Relaxed crystal structures

GeSi2O6 (C2), relaxed in r2SCAN:
{"group": "C2", "cell": {"a": 8.644, "b": 4.898, "c": 5.488, "beta": 89.48}, "sites": [["Ge", "2a", 0, 0.464, 0], ["Si", "4c", 0.2303, 0.7689, 0.3372], ["O", "4c", 0.1458, 0.2559, 0.8863], ["O", "4c", 0.0645, 0.6681, 0.2368], ["O", "4c", 0.7877, 0.0752, 0.5579]]}

GeB2O5 (Pna21), relaxed in r2SCAN:
{"group": "Pna2_1", "cell": {"a": 9.613, "b": 8.119, "c": 5.137}, "sites": [["Ge", "4a", 0.1974, 0.5276, 0.185], ["B", "4a", -0.0129, 0.3332, 0.0166], ["B", "4a", 0.1382, 0.2211, 0.3591], ["O", "4a", 0.0674, 0.4698, 0.9602], ["O", "4a", 0.028, 0.2148, 0.1895], ["O", "4a", 0.2279, 0.3521, 0.3753], ["O", "4a", 0.3454, 0.5889, 0.0211], ["O", "4a", 0.1374, 0.6858, 0.3901]]}

Ge3(BO3)4 (I-43d), relaxed in r2SCAN:
{"group": "I-43d", "cell": {"a": 10.457}, "sites": [["Ge", "12b", 0.875, 0, 0.25], ["B", "16c", 0.2701, 0.2701, 0.2701], ["O", "48e", 0.3755, 0.2064, 0.2266]]}

GeB2O5 (C2221), relaxed in r2SCAN:
{"group": "C222_1", "cell": {"a": 7.519, "b": 5.586, "c": 10.168}, "sites": [["Ge", "4b", 0, 0.934, 0.25], ["B", "8c", 0.2913, 0.1232, 0.3904], ["O", "8c", 0.1782, 0.1251, 0.2844], ["O", "8c", 0.4435, 0.2571, 0.3861], ["O", "4a", 0.2481, 0, 0.5]]}

GeB2O5 (P3221), relaxed in r2SCAN:
{"group": "P3_221", "cell": {"a": 4.747, "c": 14.618}, "sites": [["Ge", "3a", 0.6972, 0, "2/3"], ["B", "6c", 0.741, 0.1792, 0.0983], ["O", "6c", 0.6763, 0.3705, 0.0414], ["O", "6c", 1.0233, 0.1738, 0.0889], ["O", "3b", 0.5264, 0, "1/6"]]}

GeSi2O6 (C2), relaxed in r2SCAN:
{"group": "I2", "cell": {"a": 8.73, "b": 4.927, "c": 10.876, "beta": 90.65}, "sites": [["Si", "2a", 0, 0.98, 0], ["Si", "2b", 0.5, 0.0489, 0], ["Ge", "4c", 0.7692, 0.2905, 0.1648], ["Si", "4c", 0.7341, 0.7805, 0.8337], ["O", "4c", 0.7154, 0.1349, 0.3021], ["O", "4c", 0.9424, 0.1732, 0.1112], ["O", "4c", 0.6319, 0.2485, 0.0515], ["O", "4c", 0.776, 0.9759, 0.7194], ["O", "4c", 0.57, 0.8614, 0.8918], ["O", "4c", 0.8646, 0.7953, 0.9411]]}

GeSi2O6 (P21), relaxed in r2SCAN:
{"group": "P2_1", "cell": {"a": 8.532, "b": 5.005, "c": 12.171, "beta": 89.19}, "sites": [["Ge", "2a", 0.103, 0.32, 0.9768], ["Ge", "2a", 0.4376, 0.1479, 0.0647], ["Si", "2a", 0.4377, 0.2914, 0.311], ["Si", "2a", 0.7647, 0.201, 0.3976], ["Si", "2a", 0.7696, 0.2907, 0.6471], ["Si", "2a", 0.1074, 0.2008, 0.7234], ["O", "2a", 0.9273, 0.1643, 0.0149], ["O", "2a", 0.1723, 0.233, 0.8472], ["O", "2a", 0.2408, 0.2345, 0.0744], ["O", "2a", 0.4577, 0.8057, 0.0409], ["O", "2a", 0.2964, 0.0915, 0.3435], ["O", "2a", 0.5152, 0.2217, 0.1919], ["O", "2a", 0.5791, 0.2672, 0.3976], ["O", "2a", 0.7966, 0.8984, 0.3578], ["O", "2a", 0.632, 0.0907, 0.6871], ["O", "2a", 0.8247, 0.2305, 0.5221], ["O", "2a", 0.9214, 0.2626, 0.7242], ["O", "2a", 0.138, 0.8986, 0.6827]]}

GeSi2O6 (P31), relaxed in r2SCAN:
{"group": "P3_1", "cell": {"a": 8.577, "c": 5.486}, "sites": [["Ge", "3a", 0.8118, 0.8392, 0.3333], ["Si", "3a", 0.1584, 0.5206, 0.343], ["Si", "3a", 0.4926, 0.1779, 0.319], ["O", "3a", 0.9424, 0.8295, 0.569], ["O", "3a", 0.5987, 0.7626, 0.4511], ["O", "3a", 0.2777, 0.516, 0.5697], ["O", "3a", 0.9554, 0.4448, 0.4406], ["O", "3a", 0.6247, 0.1886, 0.5368], ["O", "3a", 0.2918, 0.1051, 0.4262]]}

GeSi2O6 (P21/c), relaxed in r2SCAN:
{"group": "P2_1/a", "cell": {"a": 8.719, "b": 4.918, "c": 10.901, "beta": 90.5}, "sites": [["Si", "4e", 0.0012, 0.7124, 0.7461], ["Ge", "4e", 0.7682, 0.0176, 0.9127], ["Si", "4e", 0.7335, 0.5098, 0.582], ["O", "4e", 0.7113, 0.859, 0.0484], ["O", "4e", 0.9429, 0.9001, 0.8591], ["O", "4e", 0.6316, 0.9937, 0.7969], ["O", "4e", 0.7757, 0.7006, 0.4662], ["O", "4e", 0.5705, 0.5949, 0.6397], ["O", "4e", 0.8641, 0.534, 0.6875]]}
